Relaxed structures from a DFT study of the gas-phase reaction SiCl(CH3)3 + cyclo[CH2SiH2CH2SiH2] → Si(CH3)3(CH2SiH2CH2SiH2Cl); second reactant: a molecular model of a carbosilane ring of two Si, surface modeled: a low-k organosilicate

They can include metastable forms and fragments. Learned potentials proposed many of the starting structures.

A free molecule (5 C, 1 Cl, 17 H and 3 Si atoms, singlet), relaxed in ωB97X-D3(BJ):
26
pbc="F F F"
C -0.28 -0.384 2.823
H 0.772 -0.067 2.9
H -0.868 0.214 3.539
H -0.339 -1.439 3.135
Si -0.908 -0.161 1.074
C -2.703 -0.687 0.958
H -2.832 -1.735 1.272
H -3.341 -0.061 1.604
H -3.076 -0.595 -0.074
C -0.784 1.649 0.603
H -1.365 2.259 1.314
H 0.257 2.005 0.628
H -1.195 1.837 -0.402
C 0.092 -1.252 -0.085
H -0.313 -2.275 -0.009
H 1.138 -1.296 0.258
Si 0.058 -0.737 -1.871
H -1.329 -0.369 -2.277
H 0.493 -1.856 -2.755
C 1.205 0.707 -2.226
H 1.248 0.839 -3.322
H 0.81 1.641 -1.799
Si 2.936 0.46 -1.621
H 3.375 -0.948 -1.778
H 3.908 1.356 -2.29
Cl 3.04 0.896 0.398
